Relaxed point defects in Sr3Ga3Ge2TaO14 (P321)

Each is one defect in a periodic cell, named by the atoms that it adds and removes. Nearby atoms may have rearranged, and its site needn't be the most stable one. Unless it was free, the lattice is the bulk crystal's, which may come from another functional.

O in place of one Sr atom (Ga9Ge6O43Sr8Ta3, charge -3, atomic moments summing to 0.9 μB), loosely relaxed in r2SCAN:
69
Lattice="8.3958 0 -5.1176 -4.1979 7.271 -5.1176 4.1979 7.271 5.1176" pbc="T T T"
Ga 5.279 5.49 -7.724
Ga 2.058 7.299 -7.694
Ga 5.27 9.068 -7.66
O 4.793 3.913 -6.788
O 1.07 8.537 -6.749
O 6.794 9.556 -6.729
O 2.897 6.31 -6.381
O 5.638 6.649 -6.36
O 4.035 8.855 -6.317
Sr 7.769 7.302 -5.273
Sr 6.588 3.056 -5.16
Ta 4.141 7.229 -5.158
Sr 2.353 10.322 -5.174
Sr 6.656 11.479 -5.178
Sr 2.369 4.099 -5.115
Ta -4.125 7.271 -5.146
O 4.205 2.356 -4.154
O 8.342 9.689 -4.176
O 4.128 5.595 -4.073
O 0.114 10.18 -4.081
O 7.052 0.901 -3.981
O 2.865 8.13 -3.962
O 8.274 12.923 -3.987
O -2.809 7.925 -3.911
O 5.632 7.87 -3.947
O 4.802 10.628 -3.624
O 0.432 3.179 -3.545
O 9.053 3.373 -3.496
O -1.578 4.982 -3.47
O 6.805 5.016 -3.535
O 1.388 5.635 -3.47
O 9.338 6.16 -3.544
O 2.55 12.262 -3.505
O 5.092 13.412 -3.48
Ge 0.036 4.744 -2.772
Ge 8.401 4.858 -2.765
Ge 4.161 12.077 -2.753
Ga 1.88 7.233 -2.655
O -0.068 7.675 -2.68
Ga 5.237 5.479 -2.625
Ga 5.231 9.099 -2.644
Ge 4.175 2.414 -2.408
Ge 0.01 9.638 -2.435
Ge 8.402 9.691 -2.45
O 2.536 2.383 -1.75
O 4.779 3.942 -1.689
O 9.383 8.418 -1.688
O 6.805 9.448 -1.69
O 0.496 11.213 -1.552
O 1.337 8.738 -1.515
O 1.334 13.986 -1.393
O -0.203 1.604 -1.193
O 2.861 6.421 -1.242
O 11.214 6.36 -1.159
O 5.631 6.573 -1.211
O 4.105 8.9 -1.218
O 4.285 11.83 -1.063
O -0.017 4.817 -1.024
O 8.369 4.878 -1.031
Sr 2.431 4.219 -0.061
Ta 4.157 7.323 -0.076
Sr 7.763 7.264 -0.05
Sr 2.45 10.432 -0.033
O 5.67 7.916 1.098
O 2.869 8.248 1.134
O 3.898 5.807 1.227
Ga 5.143 5.381 2.512
Ga 2.167 7.245 2.503
Ga 5.221 8.961 2.548

O in place of one Ga atom (Ga8Ge6O43Sr9Ta3, charge +1), loosely relaxed in r2SCAN:
69
Lattice="8.3958 0 -5.1176 -4.1979 7.271 -5.1176 4.1979 7.271 5.1176" pbc="T T T"
Ga 5.255 5.397 -7.78
Ga 2.085 7.263 -7.65
Ga 5.195 9.044 -7.649
O 4.832 3.901 -6.761
O 1.006 8.453 -6.698
O 6.771 9.426 -6.738
O 5.739 6.513 -6.353
O 2.908 6.345 -6.283
O 4.032 8.784 -6.211
Ta 4.373 7.093 -5.215
Sr 6.59 3.108 -5.112
Sr 2.346 4.174 -5.11
Sr -0.659 7.259 -5.104
Sr 7.873 7.299 -5.14
Sr 2.382 10.337 -5.111
Sr 6.58 11.43 -5.131
O 4.191 2.401 -4.102
O 0.036 9.684 -4.082
O 8.354 9.715 -4.138
O 4.122 5.59 -4.007
O 7.063 0.929 -3.907
O -2.792 7.853 -3.876
O 5.625 7.905 -3.935
O 8.188 12.921 -3.949
O 1.012 5.962 -3.777
O 0.584 3.281 -3.471
O 8.993 3.327 -3.478
O -1.571 5.054 -3.539
O 6.817 5.069 -3.495
O 9.418 6.066 -3.52
O 4.687 10.585 -3.536
O 2.545 12.34 -3.525
O 5.16 13.366 -3.467
O 2.966 7.993 -3.429
Ge 0.052 4.85 -2.794
Ge 8.401 4.833 -2.722
Ge 4.134 12.097 -2.741
Ga 5.259 5.484 -2.563
O 2.219 7.276 -2.567
Ga 5.233 9.08 -2.577
Ga 1.057 1.837 -2.426
Ge 4.205 2.436 -2.371
Ge 8.379 9.699 -2.409
Ge -0.005 9.709 -2.343
O 2.943 6.556 -1.677
O 9.345 8.396 -1.668
O 4.774 3.953 -1.604
O 6.784 9.509 -1.645
O 0.452 11.293 -1.635
O 2.63 2.225 -1.549
O 1.03 8.639 -1.393
O 1.397 13.971 -1.254
O 11.25 6.347 -1.184
O 5.627 6.643 -1.187
O -0.208 1.614 -1.136
O 0.097 4.906 -1.054
O 4.12 8.951 -1.116
O 8.371 4.837 -0.989
O 4.125 12.087 -1.016
Sr 2.409 4.186 0.037
Sr 7.85 7.249 -0.009
Ta 12.542 7.263 0.011
Sr 2.354 10.37 -0.039
Ta 4.369 7.453 0.088
O 4.019 5.763 1.074
O 2.887 8.186 1.147
O 5.733 7.995 1.252
Ga 5.175 5.505 2.519
Ga 2.107 7.261 2.532

O in place of one Ga atom (Ga8Ge6O43Sr9Ta3, charge -1), loosely relaxed in r2SCAN:
69
Lattice="8.3958 0 -5.1176 -4.1979 7.271 -5.1176 4.1979 7.271 5.1176" pbc="T T T"
Ga 2.138 7.369 -7.668
Ga 5.301 9.041 -7.737
Ga 5.163 5.412 -7.625
O 4.588 3.868 -6.761
O 1.094 8.635 -6.779
O 6.898 9.415 -6.804
O 4.116 8.847 -6.382
O 5.625 6.588 -6.304
O 2.776 6.452 -6.205
Sr 2.448 4.073 -5.304
Sr -0.616 7.404 -5.326
Sr 2.427 10.41 -5.286
Sr 6.53 3.016 -5.174
Sr 7.791 7.196 -5.211
Sr 6.701 11.418 -5.193
Ta -4.161 7.264 -5.133
Ta 4.172 7.317 -5.06
O 0.05 9.719 -4.255
O 4.164 2.413 -4.197
O 8.447 9.616 -4.205
O 3.927 5.649 -4.007
O -2.663 7.918 -3.994
O 7.177 0.971 -3.921
O 3.443 8.617 -3.873
O 8.203 12.972 -3.893
O 5.777 7.602 -3.816
O 9.172 3.399 -3.458
O 2.666 12.174 -3.482
O 0.835 3.523 -3.403
O 6.783 4.857 -3.436
O 9.286 6.213 -3.444
O 5.049 13.591 -3.396
O -1.682 4.726 -3.309
O 5.183 10.776 -3.338
O 0.131 6.56 -3.101
O 1.342 7.354 -2.889
Ge 8.418 4.832 -2.723
Ga 5.21 5.566 -2.683
Ga 5.076 8.979 -2.684
Ge 4.266 12.153 -2.69
Ge -0.082 4.782 -2.559
Ge 4.162 2.5 -2.465
Ge 8.346 9.592 -2.463
Ge 0.03 9.724 -2.537
O 1.037 8.303 -1.855
O 2.615 2.104 -1.67
O 4.644 4.022 -1.703
O 6.787 9.227 -1.715
O 0.692 11.124 -1.688
O 9.455 8.458 -1.636
O -0.105 1.586 -1.179
O 11.294 6.348 -1.155
O 5.585 6.503 -1.141
O 4.155 8.911 -1.071
O 1.476 13.769 -1.122
O 8.444 4.837 -0.983
O 2.759 6.354 -0.928
O 4.202 12.178 -0.945
O -0.039 4.737 -0.842
Sr 2.453 4.158 -0.064
Ta 4.098 7.209 -0.061
Sr 7.7 7.28 -0.071
Sr 2.474 10.362 -0.043
O 3.945 5.657 1.309
O 5.699 7.718 1.315
O 3.054 8.323 1.321
Ga 5.312 5.514 2.488
Ga 2.176 7.27 2.542
Ga 5.21 9.024 2.474

O in place of one Ga atom (Ga8Ge6O43Sr9Ta3, charge -3), loosely relaxed in r2SCAN:
69
Lattice="8.3958 0 -5.1176 -4.1979 7.271 -5.1176 4.1979 7.271 5.1176" pbc="T T T"
Ga 2.17 7.266 -7.726
Ga 5.316 9.079 -7.648
Ga 5.038 5.466 -7.497
O 0.97 8.4 -6.836
O 6.863 9.549 -6.752
O 4.581 3.922 -6.548
O 3.113 6.271 -6.512
O 5.679 6.722 -6.3
O 4.075 8.934 -6.322
Sr 7.903 7.324 -5.285
Sr 6.592 3.049 -5.168
Sr 2.335 10.373 -5.204
Ta -4.113 7.248 -5.102
Ta 4.199 7.371 -5.057
Sr 6.671 11.451 -5.132
Sr 2.3 4.305 -5.047
Sr -0.462 7.347 -4.997
O 2.31 7.87 -4.621
O 4.106 2.387 -4.166
O 0.028 9.763 -4.097
O 4.055 5.712 -3.992
O 8.353 9.744 -4.025
O 7.168 0.976 -3.922
O 5.742 7.9 -3.89
O -2.68 7.956 -3.921
O 8.239 12.957 -3.931
O 3.246 8.608 -3.723
O 0.569 3.24 -3.488
O 0.731 5.971 -3.507
O 2.646 12.244 -3.516
O 5.171 13.429 -3.536
O 9.086 3.396 -3.448
O 6.728 4.859 -3.405
O 9.222 6.218 -3.408
O 5.043 10.665 -3.366
O -1.831 4.67 -3.2
Ge -0.113 4.724 -2.674
Ge 8.358 4.832 -2.697
Ge 4.244 12.124 -2.734
Ga 5.155 5.45 -2.569
Ga 10.503 7.264 -2.517
Ga 5.263 9.009 -2.489
Ge 4.125 2.374 -2.441
Ge 8.356 9.694 -2.294
Ge 0.128 9.777 -2.346
O 4.683 3.879 -1.661
O 2.558 2.143 -1.644
O 9.438 8.474 -1.556
O 0.622 11.355 -1.646
O 6.815 9.307 -1.5
O 1.074 8.642 -1.445
O -0.163 1.541 -1.182
O 11.308 6.35 -1.153
O 5.603 6.538 -1.174
O 2.856 6.197 -1.092
O 1.545 13.876 -1.1
O 8.389 4.852 -0.958
O 4.158 8.878 -1.035
O 4.216 12.195 -1.004
O -0.033 4.696 -0.92
Ta 4.006 7.147 -0.083
Sr 2.404 4.097 -0.015
Sr 7.676 7.254 -0.013
Sr 2.365 10.319 -0.025
O 3.925 5.618 1.245
O 2.881 8.184 1.228
O 5.633 7.57 1.399
Ga 5.299 5.646 2.474
Ga 5.19 8.952 2.512

O in place of one Ga atom (Ga8Ge6O43Sr9Ta3, charge +2, atomic moments summing to 0.8 μB), loosely relaxed in r2SCAN:
69
Lattice="8.3958 0 -5.1176 -4.1979 7.271 -5.1176 4.1979 7.271 5.1176" pbc="T T T"
Ga 5.257 5.423 -7.802
Ga 5.177 9.036 -7.656
Ga 2.077 7.27 -7.641
O 4.866 3.879 -6.831
O 1.008 8.469 -6.695
O 6.761 9.415 -6.731
O 2.894 6.326 -6.287
O 5.721 6.486 -6.333
O 4.028 8.777 -6.207
Ta 4.343 7.085 -5.217
Sr 6.551 3.097 -5.093
Sr 2.411 4.105 -5.138
Sr 7.809 7.233 -5.078
Sr -0.707 7.331 -5.142
Sr 2.401 10.367 -5.106
Sr 6.552 11.425 -5.12
O 8.387 9.664 -4.207
O 4.2 2.405 -4.102
O 0.045 9.659 -4.082
O 4.096 5.585 -3.995
O 8.19 12.905 -3.973
O 7.065 0.931 -3.9
O -2.804 7.815 -3.853
O 5.594 7.89 -3.931
O 0.997 6.002 -3.788
O -1.547 5.081 -3.55
O 0.628 3.317 -3.455
O 8.996 3.318 -3.484
O 6.826 5.091 -3.498
O 9.435 6.044 -3.523
O 4.685 10.598 -3.51
O 2.554 12.343 -3.478
O 5.159 13.371 -3.458
O 2.921 8.005 -3.437
Ge 0.029 4.834 -2.762
Ge 8.41 4.821 -2.719
Ge 4.146 12.108 -2.706
Ga 5.257 5.485 -2.567
O 2.196 7.283 -2.564
Ga 5.229 9.077 -2.579
Ge 8.412 9.673 -2.47
Ga 1.063 1.826 -2.417
Ge 4.209 2.451 -2.37
Ge -0.055 9.733 -2.36
O 2.903 6.573 -1.665
O 9.353 8.38 -1.686
O 6.814 9.5 -1.704
O 4.773 3.964 -1.597
O 0.488 11.256 -1.617
O 2.636 2.223 -1.54
O 0.993 8.592 -1.391
O 1.39 14.007 -1.268
O 11.263 6.328 -1.193
O 5.615 6.646 -1.188
O -0.217 1.63 -1.136
O 4.125 8.958 -1.111
O 8.363 4.831 -0.988
O 0.129 4.971 -1.046
O 4.163 12.125 -0.97
Sr 2.406 4.214 0.024
Sr 7.861 7.246 -0.016
Ta 12.517 7.266 0.01
Sr 2.409 10.392 -0.029
Ta 4.383 7.455 0.097
O 4.035 5.768 1.093
O 2.898 8.194 1.149
O 5.75 8.027 1.237
Ga 5.177 5.498 2.545
Ga 2.121 7.247 2.521

O in place of one Ga atom (Ga8Ge6O43Sr9Ta3, charge -2, atomic moments summing to 0.9 μB), loosely relaxed in r2SCAN:
69
Lattice="8.3958 0 -5.1176 -4.1979 7.271 -5.1176 4.1979 7.271 5.1176" pbc="T T T"
Ga 2.155 7.233 -7.686
Ga 5.146 5.47 -7.587
Ga 5.236 9.105 -7.631
O 0.979 8.368 -6.76
O 6.8 9.593 -6.773
O 4.783 3.91 -6.629
O 3.128 6.235 -6.494
O 5.707 6.672 -6.268
O 4.019 8.889 -6.25
Sr 7.944 7.326 -5.246
Sr 2.334 10.487 -5.183
Sr 6.632 3.065 -5.113
Ta -4.152 7.257 -5.09
Ta 4.274 7.271 -5.101
Sr 6.654 11.465 -5.129
Sr 2.327 4.265 -5.04
Sr -0.548 7.28 -4.963
O 2.265 7.761 -4.466
O 4.141 2.38 -4.12
O 0.023 9.764 -4.108
O 4.04 5.72 -3.959
O 8.361 9.744 -4.048
O 7.138 0.952 -3.889
O -2.732 7.929 -3.855
O 5.716 7.914 -3.9
O 8.239 12.938 -3.932
O 3.084 8.521 -3.731
O 0.936 5.918 -3.633
O 0.552 3.233 -3.482
O 8.962 3.372 -3.465
O 4.896 10.611 -3.453
O 2.62 12.298 -3.508
O 5.18 13.388 -3.511
O -1.688 4.941 -3.378
O 6.705 4.945 -3.413
O 9.269 6.163 -3.435
Ge -0.012 4.783 -2.727
Ge 8.326 4.851 -2.698
Ge 4.215 12.099 -2.736
Ga 5.129 5.457 -2.52
Ga 5.301 9.043 -2.491
Ge 4.149 2.352 -2.391
Ge 0.079 9.781 -2.356
Ge 8.409 9.7 -2.319
O 2.571 2.141 -1.61
O 4.725 3.862 -1.634
O 9.406 8.422 -1.575
O 0.609 11.343 -1.641
O 1.024 8.612 -1.498
O 6.834 9.439 -1.526
O -0.167 1.562 -1.156
O 5.638 6.562 -1.158
O 2.937 6.165 -1.125
O 11.298 6.357 -1.145
O 4.139 8.865 -1.099
O 1.519 13.898 -1.094
O -0.019 4.778 -0.976
O 8.372 4.848 -0.961
O 4.201 12.123 -1.01
Ta 4.024 7.167 -0.074
Sr 2.387 4.108 0.018
Sr 7.689 7.273 0.024
Sr 2.373 10.32 -0.047
O 2.835 8.179 1.183
O 3.911 5.646 1.265
O 5.616 7.621 1.387
Ga 5.268 5.649 2.503
Ga 5.204 8.967 2.549
Ga 2.117 7.247 2.58

O in place of one Ta atom (Ga9Ge6O43Sr9Ta2, charge +1, atomic moments summing to 1.7 μB), loosely relaxed in r2SCAN:
69
Lattice="8.3958 0 -5.1176 -4.1979 7.271 -5.1176 4.1979 7.271 5.1176" pbc="T T T"
O 5.366 7.433 -8.616
Ga 4.964 9.032 -7.754
Ga 5.208 5.764 -7.591
Ga 2.18 7.327 -7.63
O 6.742 9.37 -6.948
O 4.827 4.051 -6.837
O 0.95 8.361 -6.676
O 3.299 6.359 -6.536
O 4.212 8.994 -6.064
O 5.864 6.561 -6.037
Sr 6.303 10.954 -5.188
O 7.896 13.657 -5.237
Sr 6.646 3.102 -5.121
Sr 2.445 4.3 -5.102
Sr -0.838 7.283 -5.055
Sr 2.398 10.333 -5.057
Ta 4.39 7.339 -5.024
Sr 7.948 7.258 -5.034
O 8.054 12.655 -4.376
O -0.021 9.665 -4.209
O 4.247 2.4 -4.086
O 8.377 9.699 -4.127
O 4.068 5.728 -3.884
O 2.925 8.162 -3.938
O 5.774 8.049 -3.847
O 7.391 1.221 -3.528
O 0.574 3.346 -3.511
O 9.08 3.411 -3.511
O -1.659 5.121 -3.476
O 6.871 5.082 -3.475
O 0.939 6.108 -3.53
O 2.652 12.444 -3.549
O 5.275 13.454 -3.499
O 4.721 10.661 -3.372
O 9.484 6.188 -3.278
Ge -0.049 4.842 -2.74
Ge 8.451 4.865 -2.674
Ge 4.219 12.235 -2.715
Ga 2.078 7.258 -2.611
Ga 5.287 5.426 -2.548
Ge -0.039 9.667 -2.473
Ge 4.201 2.388 -2.353
Ga 5.273 9.13 -2.448
Ge 8.416 9.8 -2.393
O 0.973 8.436 -1.67
O 0.633 11.178 -1.74
O 2.562 2.2 -1.624
O 4.818 3.886 -1.602
O 9.406 8.54 -1.577
O 6.839 9.595 -1.57
O 2.862 6.342 -1.221
O 5.627 6.66 -1.232
O 4.013 8.911 -1.161
O 11.147 6.038 -1.082
O 0.047 4.766 -1.006
O 4.166 12.293 -0.982
O 8.346 4.793 -0.946
Ta 4.139 7.278 -0.066
Sr 2.428 4.192 -0.025
Sr 7.768 7.276 -0.036
Sr 2.368 10.407 -0.018
O 5.654 7.891 1.126
O 2.825 8.232 1.088
O 3.968 5.716 1.159
Ga 5.23 5.443 2.426
Ga 5.254 9.025 2.495
Ga 2.257 7.454 2.666
O 5.596 6.907 3.533
O 3.708 8.647 3.506

O in place of one Ta atom (Ga9Ge6O43Sr9Ta2, charge +3), loosely relaxed in r2SCAN:
69
Lattice="8.3958 0 -5.1176 -4.1979 7.271 -5.1176 4.1979 7.271 5.1176" pbc="T T T"
O 3.322 8.066 -8.822
O 4.706 7.642 -8.592
Ga 5.161 9.152 -7.578
Ga 5.088 5.685 -7.509
Ga 2.13 7.227 -7.55
O 6.854 9.271 -6.884
O 4.896 3.961 -6.781
O 1.028 8.422 -6.676
O 3.287 6.252 -6.529
O 5.82 6.695 -6.149
O 4.12 8.993 -6.109
Sr 6.704 3.057 -5.106
Sr 2.512 4.215 -5.132
Sr 7.958 7.273 -5.117
Sr -0.828 7.353 -5.095
Sr 2.366 10.35 -5.075
Sr 6.322 10.845 -5.088
O 7.799 13.533 -5.117
Ta 4.366 7.35 -4.997
O -0.076 9.748 -4.194
O 7.986 12.567 -4.234
O 4.351 2.41 -4.112
O 8.453 9.662 -4.117
O 2.895 8.163 -3.983
O 4.079 5.73 -3.912
O 5.77 8.092 -3.897
O 0.472 3.436 -3.53
O 9.065 3.366 -3.508
O 6.845 5.019 -3.476
O -1.764 5.32 -3.484
O 0.854 6.216 -3.495
O 2.561 12.425 -3.516
O 5.183 13.482 -3.469
O 9.425 6.183 -3.34
O 4.774 10.697 -3.285
Ge -0.148 4.944 -2.754
Ge 8.436 4.855 -2.691
Ge 4.146 12.245 -2.689
Ga 5.271 5.409 -2.551
Ga 2.078 7.293 -2.607
Ge 0.031 9.732 -2.464
Ge 4.228 2.4 -2.382
Ga 5.382 9.142 -2.436
Ge 8.594 9.68 -2.385
O 2.571 2.178 -1.706
O 1.091 8.565 -1.659
O 0.514 11.281 -1.693
O 4.754 3.907 -1.586
O 9.723 8.491 -1.619
O 7.002 9.427 -1.577
O 2.872 6.407 -1.208
O 5.624 6.635 -1.242
O 4.064 8.988 -1.194
O -0.031 4.76 -1.027
O 8.403 4.76 -0.96
O 4.034 12.39 -0.966
O 11.081 5.928 -0.895
Sr 2.421 4.264 -0.079
Sr 7.83 7.262 -0.115
Ta 4.175 7.402 -0.116
Sr 2.356 10.484 -0.042
O 5.736 7.956 0.993
O 2.936 8.404 1.074
O 3.753 5.959 1.377
Ga 5.302 9.131 2.302
Ga 5.161 5.516 2.434
Ga 2.412 7.29 2.445
O 4.261 7.956 3.427
O 5.273 6.96 3.712

O in place of one Ta atom (Ga9Ge6O43Sr9Ta2, charge -1, atomic moments summing to 1.7 μB), loosely relaxed in r2SCAN:
69
Lattice="8.3958 0 -5.1176 -4.1979 7.271 -5.1176 4.1979 7.271 5.1176" pbc="T T T"
Ga 5.446 5.775 -7.727
Ga 2.262 7.089 -7.657
Ga 5.292 8.939 -7.69
O 4.914 4.029 -6.829
O 1.101 8.36 -6.806
O 6.765 9.592 -6.719
O 3.967 8.603 -6.451
O 2.818 6.228 -6.104
O 5.777 6.496 -6.059
Sr 6.608 3.219 -5.201
Sr 2.482 10.232 -5.155
Ta 4.239 7.142 -5.059
Sr -0.772 7.231 -5.142
Sr 6.611 11.505 -5.051
Sr 2.378 4.085 -5.001
Sr 7.871 7.283 -4.974
O 6.763 0.858 -4.212
O 8.353 9.86 -4.196
O 4.23 2.416 -4.121
O -0.014 9.738 -4.102
O 4.104 5.57 -3.885
O 5.681 7.925 -3.911
O 2.97 8.168 -3.894
O 8.999 3.212 -3.553
O 4.775 10.617 -3.561
O 2.56 12.202 -3.556
O -1.54 4.921 -3.486
O 6.923 5.068 -3.462
O 0.939 6.118 -3.464
O -2.589 7.48 -3.512
O 5.111 13.372 -3.434
O 0.762 3.27 -3.301
O 9.61 6.005 -3.341
O 7.889 13.111 -3.342
Ge 8.519 4.743 -2.719
Ge 0.055 4.768 -2.68
Ge 4.14 12.065 -2.736
Ga 2.083 7.288 -2.557
Ga 5.23 9.097 -2.593
Ga 5.325 5.424 -2.528
Ge 8.364 9.882 -2.456
Ge 4.267 2.361 -2.384
Ge -0.03 9.772 -2.367
O 9.157 8.42 -1.817
O 6.757 9.696 -1.7
O 2.687 2.186 -1.557
O 4.91 3.849 -1.619
O 0.974 8.491 -1.621
O 0.536 11.313 -1.613
O 2.964 6.298 -1.289
O 3.984 8.889 -1.275
O 5.708 6.638 -1.23
O 8.465 4.672 -0.987
O 4.068 12.058 -1
O 0.048 4.883 -0.939
O 10.979 6.56 -0.877
Ta 4.217 7.323 -0.077
Sr 2.482 4.22 -0.009
Sr 7.843 7.273 -0.03
O 11.775 7.42 -0.038
Sr 2.378 10.359 -0.036
O 5.67 8.076 0.961
O 2.744 8.165 0.953
O 4.034 5.79 1.173
Ga 5.272 5.554 2.51
Ga 2.215 7.503 2.583
Ga 5.37 8.73 2.688
O 3.586 8.835 3.371
O 5.758 6.996 3.469

O in place of one Ta atom (Ga9Ge6O43Sr9Ta2, charge -3), loosely relaxed in r2SCAN:
69
Lattice="8.3958 0 -5.1176 -4.1979 7.271 -5.1176 4.1979 7.271 5.1176" pbc="T T T"
Ga 5.315 5.807 -7.854
Ga 4.942 8.96 -7.812
Ga 2.153 7.343 -7.69
O 4.718 4.114 -6.944
O 6.734 9.531 -6.868
O 0.863 8.341 -6.673
O 2.949 6.419 -6.293
O 5.721 6.454 -6.108
O 4.271 8.918 -6.048
Sr 6.496 11.247 -5.184
Sr 6.693 2.991 -5.142
Sr 2.394 4.207 -5.1
Sr -0.841 7.246 -5.096
Ta 4.285 7.239 -5.087
Sr 2.415 10.283 -5.12
O 7.796 14.004 -5.05
Sr 7.854 7.221 -5.046
O 0.008 9.716 -4.163
O 8.348 9.668 -4.159
O 4.196 2.375 -4.103
O 7.875 12.973 -3.969
O 4.019 5.634 -3.88
O 2.947 8.191 -3.882
O 5.734 7.86 -3.817
O 0.713 3.288 -3.471
O 9.138 3.412 -3.52
O -1.592 4.932 -3.517
O 6.899 5.067 -3.496
O 0.936 6.087 -3.532
O -2.633 7.507 -3.455
O 4.855 10.682 -3.451
O 2.58 12.24 -3.536
O 5.114 13.519 -3.495
O 7.277 1.438 -3.324
O 9.492 6.222 -3.241
Ge 0.026 4.742 -2.75
Ge 4.172 12.185 -2.75
Ge 8.49 4.863 -2.691
Ga 5.292 5.435 -2.589
Ga 2.079 7.233 -2.602
Ga 5.229 9.079 -2.556
Ge 4.171 2.381 -2.361
Ge -0.049 9.695 -2.424
Ge 8.382 9.808 -2.422
O 0.916 8.384 -1.672
O 0.674 11.169 -1.656
O 2.556 2.312 -1.591
O 4.878 3.863 -1.649
O 9.321 8.526 -1.582
O 6.794 9.545 -1.626
O 2.888 6.282 -1.264
O 3.961 8.861 -1.271
O 11.473 6.093 -1.185
O 5.642 6.591 -1.225
O 0.052 4.83 -1.006
O 8.364 4.779 -0.957
O 4.161 12.134 -1.013
Sr 2.469 4.216 -0.005
Ta 4.151 7.279 -0.048
Sr 7.7 7.305 -0.05
Sr 2.415 10.317 -0.022
O 2.737 8.118 0.992
O 5.598 8.061 0.959
O 4.054 5.716 1.171
Ga 5.227 5.531 2.59
Ga 5.272 8.755 2.68
Ga 2.359 7.554 2.751
O 5.897 6.995 3.396
O 3.609 8.813 3.455

O in place of one Ta atom (Ga9Ge6O43Sr9Ta2, charge -5), loosely relaxed in r2SCAN:
69
Lattice="8.3958 0 -5.1176 -4.1979 7.271 -5.1176 4.1979 7.271 5.1176" pbc="T T T"
Ga 5.302 5.807 -7.76
Ga 2.424 7.091 -7.797
Ga 4.985 8.974 -7.778
O 4.972 4.037 -6.694
O 0.952 8.274 -6.719
O 6.765 9.619 -6.713
O 2.834 6.487 -6.047
O 5.673 6.517 -6.041
O 4.231 8.935 -6.047
Sr 6.703 2.913 -5.138
Sr -0.811 7.257 -5.102
Sr 7.781 7.324 -5.06
Sr 2.424 10.334 -5.079
Sr 6.64 11.562 -5.06
Sr 2.443 4.242 -5.046
Ta 4.246 7.301 -5.02
O 4.202 2.372 -4.093
O -0.022 9.691 -4.104
O 8.464 9.827 -4.113
O 4.009 5.687 -3.805
O 5.752 7.931 -3.796
O 2.966 8.293 -3.775
O 0.753 3.321 -3.456
O 9.201 3.431 -3.505
O -1.596 4.948 -3.494
O 6.838 4.918 -3.509
O 0.934 6.108 -3.514
O 4.786 10.707 -3.508
O 2.579 12.352 -3.521
O 5.117 13.496 -3.479
O 7.372 1.352 -3.368
O -2.497 7.55 -3.373
O 9.234 6.34 -3.322
O 7.81 12.948 -3.349
Ge 0.021 4.757 -2.734
Ge 8.46 4.87 -2.724
Ge 4.153 12.196 -2.732
Ga 5.3 5.389 -2.565
Ga 2.08 7.249 -2.58
Ga 5.237 9.16 -2.568
Ge 4.232 2.297 -2.351
Ge -0.053 9.71 -2.358
Ge 8.425 9.928 -2.369
O 6.777 9.755 -1.678
O 0.862 11.112 -1.678
O 2.59 2.245 -1.589
O 4.848 3.83 -1.623
O 0.902 8.364 -1.636
O 9.24 8.536 -1.611
O 2.923 6.278 -1.286
O 5.719 6.62 -1.288
O 4.034 8.879 -1.237
O 0.068 4.85 -0.992
O 8.304 4.774 -0.993
O 4.159 12.11 -0.994
O 10.878 6.489 -0.821
Ta 4.223 7.242 -0.08
Sr 7.782 7.239 -0.064
Sr 2.501 4.193 -0.035
Sr 2.483 10.285 0.041
O 4.246 5.584 0.943
O 2.781 8.014 0.961
O 5.644 8.028 0.982
Ga 5.131 5.544 2.603
Ga 2.262 7.554 2.718
Ga 5.269 8.717 2.697
O 3.111 5.716 3.135
O 3.567 8.874 3.344
O 5.798 6.984 3.482

O in place of one Ta atom (Ga9Ge6O43Sr9Ta2, charge -7), loosely relaxed in r2SCAN:
69
Lattice="8.3958 0 -5.1176 -4.1979 7.271 -5.1176 4.1979 7.271 5.1176" pbc="T T T"
Ga 5.199 5.829 -7.805
Ga 2.327 7.107 -7.751
Ga 4.893 8.963 -7.712
O 4.61 4.169 -6.617
O 0.947 8.253 -6.629
O 6.7 9.565 -6.649
O 5.586 6.537 -6.072
O 2.786 6.422 -6.05
O 4.153 8.92 -5.967
Sr 6.785 2.926 -5.149
Sr 2.445 4.109 -5.087
Sr 6.777 11.59 -5.106
Sr -0.815 7.159 -5.027
Sr 7.718 7.244 -5.05
Ta 4.162 7.25 -4.98
Sr 2.324 10.243 -5.032
O 4.247 2.325 -4.055
O 8.463 9.697 -4.079
O -0.076 9.681 -4.049
O 3.97 5.608 -3.789
O 5.67 7.834 -3.765
O 2.793 8.148 -3.779
O -1.711 5.203 -3.722
O 9.33 6.169 -3.557
O 9.148 3.369 -3.471
O 6.838 4.923 -3.494
O 7.725 13.096 -3.469
O 5.014 13.513 -3.462
O 0.725 3.177 -3.437
O 0.796 5.863 -3.42
O -2.591 7.613 -3.378
O 5.065 10.7 -3.417
O 2.563 11.993 -3.388
O 7.252 1.399 -3.278
Ge -0.369 4.417 -2.726
Ge 8.487 4.878 -2.748
Ge 4.18 12.108 -2.71
Ga 5.294 5.371 -2.574
Ga 1.923 7.042 -2.597
Ga 5.516 9.126 -2.485
Ge 8.892 9.888 -2.371
Ge 4.276 2.277 -2.316
Ge -0.118 9.647 -2.304
O 2.645 2.291 -1.566
O 4.91 3.806 -1.614
O 0.848 8.284 -1.628
O 7.112 9.415 -1.623
O 0.702 11.069 -1.556
O 9.499 8.348 -1.509
O 5.77 6.548 -1.278
O 2.92 6.299 -1.25
O 4.176 8.849 -1.243
O -0.083 4.751 -1.009
O 8.439 4.868 -1
O 4.259 12.015 -0.974
Ta 4.284 7.21 -0.077
Sr 7.791 7.322 -0.109
Sr 2.401 4.251 0.004
Sr 2.463 10.195 0.046
O 4.318 5.531 0.923
O 5.723 7.992 0.971
O 2.957 7.971 1.083
O 2.403 10.276 2.521
Ga 5.031 5.496 2.679
Ga 5.414 8.685 2.698
Ga 2.668 7.586 2.904
O 6.064 6.859 3.342
O 3.207 5.89 3.363
O 3.98 8.593 3.799
